Relaxed structures from a DFT study of O on N's site in YAl3N4 (Cm)

They can include metastable forms and reference structures, such as a clean host or a free molecule. Learned potentials proposed many of the starting structures, and made any amorphous part.

A periodic cell (Al27N35OY9, charge +1), relaxed in r2SCAN:
72
Lattice="0 -9.8123 0 9.1326 0 5.0285 -8.6343 -4.9061 5.0669" pbc="T T T"
N 0.06 -8.171 1.302
N 0.06 -1.642 1.302
N 0.143 -4.906 1.372
Al 1.756 -8.164 2.033
Al 1.757 -1.644 2.032
Al 1.846 -4.905 2.099
Al -1.365 -8.172 2.473
Al -1.353 -4.908 2.462
Al -1.365 -1.646 2.473
N -1.231 -9.815 3.436
N 4.702 -4.909 3.412
N 4.789 -8.152 3.48
N -1.239 -6.543 3.454
N -1.239 -3.274 3.456
N 4.791 -1.668 3.48
N 7.066 -9.811 3.908
N 1.27 -8.19 3.893
N 1.272 -1.616 3.893
N -4.641 -9.81 3.971
N -4.697 -6.513 3.973
N 1.28 -4.903 3.957
N -4.697 -3.295 3.974
Al 0.381 -9.81 4.448
Al 0.388 -6.546 4.445
Al -5.627 -4.904 4.4
Al 0.389 -3.26 4.445
Al -5.536 -11.444 4.472
Al -5.536 -8.178 4.472
Al 6.315 -4.905 4.456
Al 6.346 -8.059 4.587
Al 6.348 -1.752 4.587
Y 9.051 -9.812 4.987
Y 3.2 -8.179 4.997
Y -2.753 -6.532 5.05
Y 3.212 -4.905 5.039
Y 3.202 -1.634 4.996
Y -2.707 -9.814 5.061
Y -8.608 -8.209 5.051
Y -2.754 -3.285 5.051
O -6.211 -4.904 6.284
N -2.568 -11.465 6.399
N 3.353 -9.813 6.351
N -2.567 -8.164 6.399
N 3.355 -6.557 6.366
N -2.421 -4.909 6.367
N 3.355 -3.254 6.366
N -5.835 -11.48 6.522
N 0.098 -9.812 6.486
N 6.011 -8.162 6.543
N -5.836 -8.142 6.521
N 0.143 -6.573 6.482
N 6.008 -4.905 6.5
N 0.142 -3.237 6.482
N 6.011 -1.649 6.543
Al -0.702 -4.906 7.049
Al -0.857 -11.445 7.126
Al 5.04 -9.812 7.132
Al -0.856 -8.18 7.126
Al 5.037 -6.528 7.134
Al 5.037 -3.282 7.134
Al -4.044 -11.462 7.511
Al 1.871 -9.816 7.465
Al -4.044 -8.17 7.509
Al 1.875 -6.574 7.467
Al 1.874 -3.244 7.466
Al -3.274 -4.909 7.941
N 1.901 -4.909 8.415
N 2.002 -11.438 8.46
N 2.003 -8.194 8.459
N -1.402 -11.415 9.013
N -1.4 -8.207 9.013
Y 0.523 -11.416 10.08

A periodic cell (Al27N35OY9, charge -1), relaxed in r2SCAN:
72
Lattice="0 -9.8123 0 9.1326 0 5.0285 -8.6343 -4.9061 5.0669" pbc="T T T"
N 0.156 -4.908 1.341
N 0.153 -8.218 1.356
N 0.148 -1.6 1.354
Al 1.844 -8.236 2.14
Al 1.857 -4.906 2.1
Al 1.844 -1.577 2.132
Al -1.364 -4.905 2.423
Al -1.332 -8.189 2.458
Al -1.335 -1.624 2.46
O 2.881 -9.811 2.564
Al 4.755 -9.811 2.659
N -1.262 -6.525 3.422
N 4.746 -4.906 3.412
N -1.266 -3.287 3.424
N -1.246 -9.812 3.458
N 4.852 -8.116 3.486
N 4.852 -1.696 3.484
N -4.625 -6.559 3.841
N -4.634 -3.255 3.839
N -4.672 -9.812 3.926
N 1.183 -8.14 3.987
N 1.27 -4.906 3.958
N 1.18 -1.671 3.982
Al -5.626 -4.91 4.245
Al -5.53 -11.481 4.412
Al -5.527 -8.144 4.411
Al 6.365 -4.905 4.437
Al 0.354 -9.813 4.49
Al 6.418 -8.159 4.499
Al 0.345 -6.527 4.465
Al 0.344 -3.285 4.465
Al 6.419 -1.653 4.498
Y 3.187 -8.224 4.905
Y 3.184 -1.589 4.899
Y -2.76 -9.814 5.034
Y -2.766 -6.521 5.042
Y -8.449 -4.91 5.005
Y 3.226 -4.906 5.016
Y -2.775 -3.295 5.042
Y -8.571 -11.471 5.075
Y -8.57 -8.158 5.073
N 3.36 -9.815 6.322
N 3.37 -6.61 6.277
N 3.365 -3.202 6.272
N -2.563 -11.453 6.368
N -2.562 -8.176 6.369
N -2.579 -4.907 6.425
N 6.019 -4.905 6.433
N -5.804 -11.485 6.547
N 0.096 -9.812 6.507
N 6.067 -8.19 6.483
N -5.804 -8.141 6.545
N 0.057 -6.555 6.463
N 0.059 -3.256 6.462
N 6.066 -1.624 6.487
Al 5.071 -6.575 7.041
Al 5.066 -3.236 7.039
Al -0.859 -11.446 7.118
Al 5.061 -9.813 7.079
Al -0.859 -8.179 7.119
Al -0.836 -4.905 7.139
Al 1.848 -6.575 7.349
Al 1.848 -3.234 7.349
Al 1.882 -9.812 7.448
Al -4.005 -11.449 7.518
Al -4.005 -8.175 7.518
N 1.932 -4.904 8.162
N 1.988 -11.456 8.426
N 1.99 -8.167 8.424
N -1.351 -11.427 9.004
N -1.35 -8.195 9.004
N -1.361 -4.904 9.013

A periodic cell (Al27N35OY9, atomic moments summing to 0.4 μB), relaxed in r2SCAN:
72
Lattice="0 -9.8123 0 9.1326 0 5.0285 -8.6343 -4.9061 5.0669" pbc="T T T"
N 0.187 -8.224 1.347
N 0.164 -4.907 1.335
N 0.184 -1.591 1.348
Al 1.86 -4.906 2.094
Al 1.834 -8.179 2.184
Al 1.832 -1.633 2.182
O 2.829 -9.812 2.26
Al -1.313 -8.194 2.448
Al -1.345 -4.906 2.423
Al -1.315 -1.617 2.449
Al 4.695 -9.812 2.604
N -1.236 -6.534 3.411
N 4.732 -4.907 3.412
N -1.238 -3.277 3.412
N -1.222 -9.811 3.451
N 4.8 -8.142 3.473
N 4.8 -1.671 3.473
N -4.663 -9.811 3.947
N -4.622 -6.55 3.86
N -4.626 -3.261 3.859
N 1.222 -11.475 4.006
N 1.223 -8.149 4.008
N 1.277 -4.906 3.956
Al -5.566 -4.907 4.086
Al -5.531 -11.473 4.429
Al -5.531 -8.151 4.43
Al 6.354 -4.906 4.433
Al 0.367 -9.812 4.503
Al 6.39 -8.169 4.481
Al 0.36 -6.527 4.468
Al 0.36 -3.285 4.469
Al 6.39 -1.644 4.48
Y -2.736 -9.814 5.039
Y 3.209 -8.206 4.978
Y -2.738 -6.53 5.037
Y -8.485 -4.908 4.992
Y 3.225 -4.907 5.02
Y -2.742 -3.286 5.037
Y 3.208 -1.607 4.976
Y -8.594 -11.466 5.073
Y -8.593 -8.16 5.072
N 3.374 -6.584 6.318
N 3.372 -3.229 6.316
N -2.571 -11.455 6.375
N 3.364 -9.814 6.363
N -2.572 -8.174 6.376
N -2.597 -4.908 6.414
N 6.028 -4.905 6.444
N -5.809 -11.487 6.54
N 0.096 -9.812 6.513
N 6.068 -8.192 6.482
N -5.809 -8.137 6.54
N 0.054 -6.553 6.467
N 0.056 -3.26 6.467
N 6.068 -1.621 6.483
Al 5.094 -6.576 7.045
Al 5.092 -3.235 7.044
Al -0.869 -11.443 7.123
Al 5.07 -9.812 7.101
Al -0.87 -8.182 7.123
Al -0.859 -4.906 7.131
Al 1.831 -6.583 7.364
Al 1.831 -3.229 7.365
Al -4.019 -11.453 7.516
Al 1.874 -9.812 7.47
Al -4.02 -8.172 7.516
N 1.932 -4.906 8.195
N 1.984 -11.46 8.441
N 1.985 -8.164 8.44
N -1.379 -11.439 9.001
N -1.379 -8.185 9.002
N -1.365 -4.905 9.011

A periodic cell (Al27N35OY9, charge +1), relaxed in r2SCAN:
72
Lattice="0 -9.8123 0 9.1326 0 5.0285 -8.6343 -4.9061 5.0669" pbc="T T T"
Y 0.008 -9.813 0.025
N 0.154 -8.168 1.358
N 0.139 -4.907 1.352
N 0.154 -1.646 1.357
Al 1.861 -8.162 2.088
Al 1.85 -4.905 2.082
Al 1.861 -1.648 2.088
Al -1.337 -8.18 2.457
Al -1.346 -4.91 2.45
Al -1.337 -1.64 2.456
N -1.203 -9.817 3.434
N 4.733 -8.18 3.402
N 4.721 -4.908 3.409
N 4.734 -1.637 3.403
N -1.235 -6.545 3.462
N -1.235 -3.276 3.462
N -4.627 -9.812 3.957
N 1.295 -8.17 3.959
N -4.61 -6.534 3.976
N 1.283 -4.903 3.953
N -4.61 -3.273 3.975
N 1.295 -1.638 3.96
Al -5.515 -11.444 4.478
Al 0.41 -9.811 4.468
Al -5.512 -8.179 4.478
Al 6.336 -8.166 4.459
Al 0.403 -6.539 4.465
Al -5.529 -4.905 4.466
Al 6.327 -4.904 4.451
Al 0.403 -3.27 4.465
Al 6.337 -1.642 4.46
Y -2.697 -9.806 5.035
Y 3.232 -8.172 5.035
Y 3.222 -4.909 5.029
Y 3.233 -1.644 5.035
Y -8.622 -11.446 5.061
Y -8.622 -8.18 5.06
Y -2.698 -6.506 5.077
Y -2.7 -3.307 5.078
N -2.565 -11.469 6.37
N 3.361 -9.815 6.374
N -2.564 -8.155 6.371
N 3.36 -6.54 6.391
N 3.36 -3.278 6.39
N -5.814 -11.443 6.519
N 0.1 -9.81 6.508
N -5.814 -8.179 6.518
N 6.031 -8.174 6.488
N 0.079 -6.525 6.51
N -5.78 -4.906 6.518
O -2.539 -4.907 6.514
N 6.029 -4.907 6.493
N 0.08 -3.281 6.51
N 6.031 -1.639 6.489
Al -0.858 -11.439 7.133
Al 5.067 -9.813 7.117
Al -0.857 -8.181 7.135
Al 5.071 -6.54 7.122
Al 5.072 -3.274 7.122
Al -0.775 -4.903 7.2
Al -4.051 -11.442 7.491
Al 1.881 -9.816 7.488
Al -4.051 -8.187 7.49
Al 1.879 -6.55 7.497
Al 1.879 -3.27 7.495
Al -4.087 -4.909 7.568
N 2.006 -11.452 8.475
N 2.007 -8.181 8.476
N 1.984 -4.91 8.48
N -1.423 -11.443 8.995
N -1.422 -8.177 8.996
N -1.418 -4.904 9.001

A periodic cell (Al27N35OY9, charge -1), relaxed in r2SCAN:
72
Lattice="0 -9.8123 0 9.1326 0 5.0285 -8.6343 -4.9061 5.0669" pbc="T T T"
N 0.057 -8.129 1.322
N 0.057 -1.687 1.322
N 0.155 -4.907 1.353
N 2.446 -9.81 1.621
Al 1.718 -8.144 2.131
Al 1.858 -4.905 2.091
Al 1.718 -1.666 2.129
Al 4.229 -9.81 2.429
Al -1.386 -8.17 2.446
Al -1.386 -1.644 2.448
Al -1.329 -4.908 2.465
N -1.214 -9.813 3.434
N 4.719 -8.225 3.364
N -1.226 -6.548 3.447
N 4.711 -4.905 3.411
N -1.226 -3.268 3.448
N 4.72 -1.582 3.366
N -4.545 -13.012 3.932
N -4.542 -6.615 3.934
N -4.61 -9.814 3.959
N 1.259 -8.154 3.993
N 1.295 -4.906 3.963
N 1.257 -1.658 3.991
Al 6.356 -8.216 4.392
Al 6.326 -4.907 4.447
Al 6.357 -1.595 4.392
Al -5.466 -11.455 4.476
Al 0.397 -9.812 4.475
Al -5.466 -8.172 4.476
Al 0.391 -6.524 4.503
Al 0.39 -3.29 4.504
Al -5.322 -4.907 4.587
Y 3.23 -8.172 5.023
Y 3.229 -4.909 5.045
Y 3.224 -1.65 5.021
Y -2.697 -9.811 5.053
Y -8.528 -4.908 5.079
Y -2.603 -6.432 5.169
Y -2.605 -3.375 5.167
O -3.912 -4.904 5.841
N -2.532 -11.459 6.406
N 3.359 -9.818 6.355
N -2.533 -8.162 6.406
N 6.021 -8.201 6.448
N 3.415 -6.552 6.365
N 3.417 -3.268 6.366
N -5.828 -11.458 6.542
N 0.127 -9.812 6.528
N -5.828 -8.165 6.542
N 0.234 -6.605 6.545
N 6.058 -4.908 6.48
N 0.238 -3.206 6.542
N 6.026 -1.612 6.451
Al -0.701 -4.905 7.008
Al -0.816 -11.442 7.138
Al 5.065 -9.815 7.108
Al -0.817 -8.182 7.14
Al 5.11 -6.561 7.131
Al 5.112 -3.254 7.131
Al -4.044 -11.459 7.487
Al 1.91 -9.814 7.499
Al -4.043 -8.163 7.489
Al 1.984 -6.548 7.536
Al 1.987 -3.267 7.538
N 2.05 -11.436 8.5
N 2.049 -8.192 8.498
N 2.135 -4.909 8.52
N -1.34 -4.905 8.914
N -1.424 -11.448 8.994
N -1.426 -8.176 8.995
Y 0.508 -11.427 10.07
Y 0.507 -8.199 10.07

A periodic cell (Al27N35OY9, atomic moments summing to 0.6 μB), relaxed in r2SCAN:
72
Lattice="0 -9.8123 0 9.1326 0 5.0285 -8.6343 -4.9061 5.0669" pbc="T T T"
Y 0.003 -6.534 0.023
Y 0.002 -3.281 0.024
N 0.169 -8.191 1.345
N 0.169 -1.624 1.344
N 0.114 -4.908 1.391
Al 1.871 -8.171 2.085
Al 1.836 -4.906 2.1
Al 1.871 -1.64 2.084
Al -1.326 -8.203 2.446
Al -1.326 -1.612 2.446
Al -1.386 -4.908 2.518
N -1.203 -9.814 3.437
N 4.731 -8.186 3.417
N -1.199 -6.603 3.436
N 4.713 -4.906 3.412
N -1.198 -3.214 3.435
N 4.732 -1.626 3.417
N -4.644 -13.04 3.942
N -4.643 -6.583 3.945
N -4.625 -9.811 3.973
N 1.31 -8.181 3.957
N 1.279 -4.905 3.971
N 1.309 -1.628 3.956
Al -5.474 -4.907 4.439
Al 6.323 -4.907 4.45
Al -5.523 -11.429 4.479
Al 0.407 -9.812 4.465
Al -5.523 -8.194 4.481
Al 6.338 -8.176 4.462
Al 0.405 -6.554 4.465
Al 0.405 -3.258 4.465
Al 6.338 -1.636 4.461
Y 3.236 -8.184 5.04
Y -2.713 -6.493 4.987
Y 3.222 -4.909 5.032
Y -2.715 -3.316 4.983
Y 3.236 -1.631 5.038
Y -2.688 -9.813 5.071
Y -8.592 -4.907 5.058
N -2.566 -11.484 6.396
N 3.351 -9.815 6.396
N -2.568 -8.141 6.394
N 3.352 -6.548 6.378
N 3.351 -3.269 6.375
N -5.824 -11.441 6.528
N 0.089 -9.812 6.505
N -5.824 -8.183 6.528
N 6.029 -8.185 6.482
N 0.092 -6.528 6.518
N -5.758 -4.906 6.514
O -2.53 -4.905 6.54
N 6.007 -4.906 6.475
N 0.094 -3.284 6.518
N 6.03 -1.628 6.483
Al -0.874 -11.455 7.141
Al 5.062 -9.813 7.134
Al -0.875 -8.169 7.141
Al 5.063 -6.547 7.111
Al 5.063 -3.267 7.109
Al -0.801 -4.905 7.182
Al -4.042 -11.45 7.494
Al 1.858 -9.813 7.494
Al -4.043 -8.175 7.493
Al 1.885 -6.552 7.501
Al -4.053 -4.905 7.547
Al 1.886 -3.263 7.501
N 1.985 -11.442 8.487
N 1.984 -8.186 8.488
N 2.023 -4.908 8.468
N -1.418 -11.45 9.015
N -1.42 -8.174 9.014
N -1.4 -4.905 9.013

A periodic cell (Al27N35OY9, charge +1), relaxed in r2SCAN:
72
Lattice="0 -9.8123 0 9.1326 0 5.0285 -8.6343 -4.9061 5.0669" pbc="T T T"
N 0.142 -8.188 1.346
N 0.142 -1.623 1.344
N 0.132 -4.906 1.354
Al 1.856 -8.176 2.077
Al 1.843 -4.903 2.091
Al 1.854 -1.63 2.077
Al -1.333 -8.12 2.411
Al -1.334 -1.697 2.409
Al -1.347 -4.908 2.46
O -1.127 -9.812 3.398
N 4.721 -8.171 3.419
N 4.712 -4.908 3.434
N 4.721 -1.646 3.421
N -1.219 -6.558 3.459
N -1.22 -3.257 3.458
N 1.267 -8.18 3.95
N 1.267 -11.436 3.95
N -4.597 -9.808 3.977
N -4.642 -6.537 3.971
N 1.276 -4.901 3.962
N -4.642 -3.268 3.971
Al 6.333 -8.173 4.445
Al 6.332 -1.632 4.447
Al -5.511 -11.44 4.486
Al 0.48 -9.808 4.506
Al -5.512 -8.178 4.487
Al 0.397 -6.535 4.487
Al -5.525 -4.903 4.48
Al 6.324 -4.903 4.461
Al 0.396 -3.269 4.487
Y -2.642 -9.812 5.014
Y 3.218 -8.167 5.02
Y 3.216 -4.904 5.043
Y 3.218 -1.642 5.021
Y -2.725 -13.085 5.068
Y -8.613 -11.444 5.058
Y -8.613 -8.18 5.058
Y -2.725 -6.539 5.068
N -2.573 -11.415 6.382
N 3.355 -9.811 6.365
N -2.573 -8.21 6.383
N 3.366 -6.549 6.383
N -2.56 -4.906 6.411
N 3.366 -3.26 6.383
N -5.828 -11.444 6.526
N 0.089 -9.81 6.476
N -5.828 -8.174 6.526
N 6.047 -8.188 6.53
N 0.103 -6.545 6.514
N -5.819 -4.904 6.529
N 6.028 -4.904 6.51
N 0.104 -3.263 6.515
N 6.046 -1.619 6.529
Al -0.866 -11.449 7.138
Al 5.042 -9.809 7.122
Al -0.865 -8.171 7.138
Al 5.06 -6.536 7.139
Al -0.852 -4.904 7.139
Al 5.06 -3.272 7.139
Al -4.053 -11.435 7.505
Al 1.883 -9.814 7.486
Al -4.053 -8.193 7.505
Al 1.884 -6.549 7.493
Al -4.045 -4.909 7.514
Al 1.883 -3.267 7.493
N 2.011 -11.439 8.474
N 2.011 -8.19 8.474
N 2.005 -4.908 8.467
N -1.416 -11.442 9.007
N -1.416 -8.175 9.007
N -1.424 -4.902 9.008
Y 0.51 -4.904 10.07

A periodic cell (Al27N35OY9, charge -1), relaxed in r2SCAN:
72
Lattice="0 -9.8123 0 9.1326 0 5.0285 -8.6343 -4.9061 5.0669" pbc="T T T"
Y 0.028 -6.566 0.02
Y -0.007 -9.806 0.051
N 0.121 -4.892 1.316
N 0.129 -8.192 1.435
N 0.104 -1.64 1.388
Al 1.87 -8.168 2.148
Al 1.822 -4.892 2.077
Al 1.828 -1.618 2.14
Al -1.506 -1.725 2.278
Al -1.455 -8.138 2.374
Al -1.355 -4.887 2.444
O -2.058 -9.855 2.728
N 4.724 -8.175 3.363
N -1.234 -6.533 3.401
N -1.254 -3.225 3.418
N 4.694 -1.647 3.375
N 4.703 -4.916 3.454
N 1.204 -4.878 3.931
N 1.324 -11.403 4.01
N -4.574 -9.812 4.019
N 1.435 -8.113 4.016
N -4.601 -6.526 3.984
N -4.621 -3.286 3.968
Al 6.32 -8.154 4.408
Al 6.299 -1.674 4.397
Al -5.47 -11.437 4.513
Al -5.463 -8.185 4.513
Al 0.392 -6.573 4.456
Al -5.52 -4.911 4.501
Al 6.322 -4.909 4.469
Al 0.38 -3.205 4.462
Al 0.451 -9.711 4.68
Y -2.48 -9.82 4.967
Y 3.13 -4.922 4.996
Y -2.705 -13.084 5.076
Y 3.288 -11.442 5.09
Y 3.363 -8.185 5.117
Y -2.667 -6.59 5.071
N 5.904 -1.792 6.33
N -2.534 -11.411 6.39
N -2.571 -8.25 6.405
N 5.934 -8.048 6.361
N 3.327 -6.492 6.405
N -2.557 -4.93 6.394
N 3.296 -3.325 6.382
N -5.827 -11.436 6.537
N 3.435 -9.831 6.46
N -5.843 -8.169 6.547
N 0.096 -6.548 6.528
N -5.84 -4.903 6.525
N 6.019 -4.902 6.501
N 0.093 -3.269 6.531
N 0.219 -9.82 6.736
Al -0.845 -8.215 7.145
Al 5.037 -6.492 7.118
Al -0.857 -4.914 7.15
Al 5.004 -3.327 7.099
Al -0.829 -11.426 7.171
Al 5.209 -9.826 7.159
Al -4.039 -11.422 7.483
Al -4.063 -8.21 7.49
Al 1.869 -6.539 7.516
Al -4.061 -4.916 7.485
Al 1.861 -3.282 7.522
Al 1.969 -9.821 7.588
N 2.051 -11.482 8.54
N 2.071 -8.154 8.522
N 1.98 -4.913 8.527
N -1.401 -11.443 9.018
N -1.412 -8.189 9.001
N -1.426 -4.915 9.019
Y 0.528 -8.161 10.065

A periodic cell (Al27N35OY9, charge -3), relaxed in r2SCAN:
72
Lattice="0 -9.8123 0 9.1326 0 5.0285 -8.6343 -4.9061 5.0669" pbc="T T T"
Y -0.021 -3.15 0.03
Y -0.017 -6.576 0.094
Y -0.153 -9.802 0.176
N 0.16 -4.834 1.277
N 0.316 -1.592 1.448
N 0.114 -8.187 1.53
Al 1.85 -4.893 2.063
Al 2.037 -1.648 2.126
Al 1.879 -8.186 2.164
Al -1.325 -4.778 2.409
O -2.032 -10.046 2.467
Al -1.433 -8.187 2.648
Al -0.725 -11.258 2.963
N 4.62 -1.642 3.27
N 4.707 -8.174 3.352
N -1.18 -6.336 3.356
N 4.711 -4.928 3.431
N -1.098 -3.235 3.449
N 1.303 -4.932 3.934
N -4.638 -3.28 3.941
N -4.597 -9.843 3.966
N 1.431 -8.149 4.038
N -4.625 -6.525 3.984
N 1.391 -1.705 3.963
Al 6.292 -8.15 4.409
Al 0.392 -6.574 4.436
Al 6.322 -4.895 4.445
Al 6.203 -1.673 4.358
Al -5.5 -11.445 4.489
Al -5.476 -8.211 4.48
Al -5.546 -4.904 4.514
Al 0.476 -3.304 4.536
Al 0.429 -9.731 4.687
Y -2.51 -9.82 4.865
Y -2.624 -6.651 4.969
Y 3.193 -4.938 5.021
Y -2.654 -3.257 4.989
Y 3.334 -11.455 5.137
Y 3.365 -8.168 5.141
N 5.524 -1.773 6.097
N 5.873 -8.057 6.334
N -2.551 -4.929 6.319
N -2.566 -11.439 6.365
N -2.586 -8.272 6.393
N 3.182 -3.368 6.419
N -5.841 -11.448 6.525
N 3.335 -9.793 6.468
N -5.783 -8.221 6.498
N 0.085 -6.546 6.539
N 3.293 -6.489 6.457
N -5.781 -4.867 6.515
N 5.998 -4.867 6.474
N 0.075 -3.287 6.55
N 0.157 -9.804 6.675
Al -0.875 -11.432 7.131
Al 5.236 -9.903 7.07
Al -0.89 -8.203 7.129
Al 5.037 -6.502 7.123
Al -0.897 -4.925 7.14
Al 4.947 -3.282 7.05
Al -4.03 -4.897 7.429
Al -4.047 -11.435 7.456
Al -4.057 -8.227 7.451
Al 1.893 -9.809 7.588
Al 1.828 -6.527 7.559
Al 1.787 -3.302 7.573
N 1.976 -11.474 8.565
N 2.006 -8.161 8.557
N 1.891 -4.916 8.625
N -1.406 -11.439 9.004
N -1.437 -8.17 8.99
N -1.49 -4.924 8.986

A periodic cell (Al27N35OY9, charge -3, atomic moments summing to 1.1 μB), relaxed in r2SCAN:
72
Lattice="0 -9.8123 0 9.1326 0 5.0285 -8.6343 -4.9061 5.0669" pbc="T T T"
Y -0.001 -6.58 0.054
Y -0.013 -3.173 0.059
Y -0.155 -9.818 0.164
N 0.16 -4.874 1.29
N 0.084 -8.184 1.498
N 0.302 -1.597 1.469
Al 1.854 -4.903 2.067
Al 2.03 -1.643 2.129
Al 1.85 -8.184 2.159
Al -1.313 -4.848 2.435
O -2.03 -9.986 2.5
Al -1.541 -8.142 2.5
Al -0.735 -11.283 2.99
N 4.699 -8.163 3.348
N 4.632 -1.635 3.259
N -1.159 -6.427 3.39
N 4.714 -4.906 3.441
N -1.072 -3.298 3.44
N -4.616 -9.863 3.948
N 1.313 -4.939 3.942
N -4.631 -3.282 3.947
N 1.432 -8.149 4.037
N -4.661 -6.506 3.993
N 1.374 -1.692 3.984
Al 6.288 -8.142 4.382
Al 6.213 -1.67 4.358
Al -5.496 -11.455 4.488
Al -5.465 -8.214 4.474
Al 0.414 -6.58 4.458
Al -5.551 -4.891 4.521
Al 6.326 -4.894 4.453
Al 0.477 -3.321 4.548
Al 0.481 -9.761 4.709
Y -2.499 -9.799 4.812
Y -2.64 -12.999 4.982
Y -2.66 -6.623 4.992
Y 3.203 -4.946 5.028
Y 3.371 -8.168 5.133
Y 3.349 -1.656 5.125
N 5.546 -1.77 6.109
N 5.864 -8.051 6.3
N -2.559 -4.878 6.303
N -2.6 -11.38 6.387
N -2.537 -8.253 6.389
N 3.194 -3.371 6.42
N -5.853 -11.451 6.527
N 3.33 -9.803 6.452
N -5.779 -8.221 6.503
N 0.092 -6.54 6.537
N 3.286 -6.5 6.465
N -5.8 -4.865 6.522
N 6.007 -4.888 6.495
N 0.07 -3.279 6.546
N 0.179 -9.816 6.691
Al -0.896 -11.41 7.128
Al 5.216 -9.906 7.07
Al -0.864 -8.206 7.14
Al 5.02 -6.509 7.142
Al -0.906 -4.914 7.13
Al 4.961 -3.288 7.062
Al -4.029 -8.225 7.438
Al -4.035 -4.877 7.419
Al -4.064 -11.42 7.462
Al 1.907 -9.818 7.597
Al 1.829 -6.528 7.573
Al 1.787 -3.304 7.566
N 1.996 -11.486 8.552
N 2.002 -8.168 8.566
N 1.887 -4.908 8.625
N -1.407 -11.434 9.004
N -1.42 -8.169 9.004
N -1.492 -4.918 8.979

A periodic cell (Al27N35OY9, charge -2, atomic moments summing to 0.5 μB), relaxed in r2SCAN:
72
Lattice="0 -9.8123 0 9.1326 0 5.0285 -8.6343 -4.9061 5.0669" pbc="T T T"
Y -0.127 -9.816 0.137
Y 0 -6.562 0.056
Y -0.026 -3.169 0.058
N 0.151 -4.86 1.304
N 0.091 -8.183 1.482
N 0.315 -1.588 1.453
Al 1.85 -4.902 2.067
Al 2.039 -1.646 2.124
Al 1.847 -8.19 2.151
Al -1.324 -4.818 2.437
O -2.031 -9.992 2.531
Al -1.508 -8.152 2.477
Al -0.717 -11.258 2.956
N 4.631 -1.643 3.264
N 4.708 -8.165 3.359
N -1.2 -6.426 3.383
N 4.722 -4.921 3.427
N -1.099 -3.24 3.469
N 1.295 -4.942 3.942
N -4.641 -3.279 3.94
N -4.595 -9.836 3.969
N 1.373 -8.182 4.036
N -4.639 -6.524 3.983
N 1.381 -1.7 3.981
Al 6.296 -8.146 4.406
Al 6.215 -1.665 4.364
Al -5.498 -11.444 4.488
Al -5.487 -8.208 4.484
Al 0.398 -6.575 4.452
Al -5.552 -4.898 4.507
Al 6.326 -4.894 4.453
Al 0.475 -3.319 4.554
Al 0.502 -9.817 4.714
Y -2.512 -9.813 4.866
Y -2.668 -6.62 5.011
Y 3.197 -4.936 5.014
Y -2.675 -3.246 4.994
Y 3.333 -8.164 5.116
Y 3.357 -1.643 5.133
N 5.548 -1.756 6.115
N -2.557 -4.907 6.326
N -2.566 -11.415 6.353
N -2.553 -8.267 6.376
N 5.899 -8.043 6.352
N 3.292 -6.496 6.444
N 3.198 -3.366 6.407
N -5.844 -11.455 6.53
N 3.338 -9.78 6.456
N -5.78 -8.222 6.505
N 0.081 -6.551 6.528
N -5.791 -4.865 6.517
N 6.006 -4.872 6.494
N 0.077 -3.282 6.551
N 0.167 -9.813 6.678
Al -0.875 -11.431 7.142
Al 5.218 -9.897 7.078
Al 5.021 -6.49 7.127
Al -0.894 -4.918 7.138
Al 4.959 -3.278 7.054
Al -0.869 -8.204 7.154
Al -4.039 -8.229 7.447
Al -4.039 -4.885 7.438
Al -4.046 -11.43 7.456
Al 1.905 -9.805 7.59
Al 1.831 -6.531 7.553
Al 1.802 -3.298 7.56
N 1.997 -11.471 8.546
N 1.993 -8.16 8.565
N 1.902 -4.913 8.601
N -1.408 -11.437 9.004
N -1.432 -8.168 8.997
N -1.484 -4.918 8.986

A periodic cell (Al27N35OY9, atomic moments summing to 0.6 μB), relaxed in r2SCAN:
72
Lattice="0 -9.8123 0 9.1326 0 5.0285 -8.6343 -4.9061 5.0669" pbc="T T T"
Y -0.006 -9.791 0.021
Y -0.001 -6.564 0.046
N 0.153 -4.877 1.321
N 0.159 -1.642 1.328
N 0.068 -8.2 1.443
Al 1.818 -8.186 2.112
Al 1.853 -4.895 2.082
Al 1.865 -1.642 2.078
Al -1.325 -4.854 2.437
Al -1.309 -1.709 2.413
Al -1.438 -8.091 2.551
O -1.054 -9.993 3.443
N 4.713 -8.179 3.391
N -1.16 -6.415 3.435
N 4.713 -4.919 3.425
N 4.722 -1.647 3.423
N -1.197 -3.251 3.45
N -4.637 -9.823 3.976
N 1.273 -8.189 3.989
N -4.655 -6.52 3.959
N 1.316 -4.888 3.955
N -4.636 -3.266 3.984
N 1.319 -1.647 3.956
Al 6.322 -8.17 4.426
Al 6.327 -4.904 4.446
Al 6.337 -1.63 4.436
Al -5.526 -11.45 4.494
Al 0.486 -9.842 4.516
Al -5.508 -8.174 4.473
Al 0.412 -6.513 4.481
Al -5.529 -4.899 4.487
Al 0.415 -3.272 4.479
Y -2.655 -9.794 4.961
Y 3.243 -8.16 5.031
Y -2.698 -6.592 4.992
Y 3.235 -4.88 5.044
Y 3.244 -1.637 5.039
Y -2.699 -3.296 5.066
N -2.569 -11.432 6.368
N 3.35 -9.806 6.376
N -2.574 -8.224 6.398
N 3.347 -6.522 6.377
N -2.564 -4.948 6.39
N 3.36 -3.251 6.409
N -5.851 -11.456 6.528
N 0.105 -9.823 6.49
N -5.812 -8.175 6.518
N 5.991 -8.157 6.454
N 0.109 -6.544 6.514
N -5.838 -4.903 6.529
N 6.026 -4.882 6.495
N 0.098 -3.273 6.504
N 6.054 -1.61 6.531
Al -0.874 -11.448 7.133
Al 5.046 -9.781 7.128
Al -0.873 -8.18 7.123
Al 5.047 -6.52 7.123
Al -0.868 -4.922 7.132
Al 5.06 -3.258 7.15
Al -4.05 -11.443 7.48
Al 1.88 -9.819 7.498
Al -4.041 -8.192 7.496
Al 1.875 -6.531 7.494
Al -4.044 -4.92 7.491
Al 1.863 -3.264 7.503
N 1.979 -11.446 8.501
N 2.021 -8.178 8.457
N 1.984 -4.896 8.492
N -1.41 -11.441 9.003
N -1.419 -8.174 9.003
N -1.419 -4.904 9.004
Y 0.527 -8.171 10.049
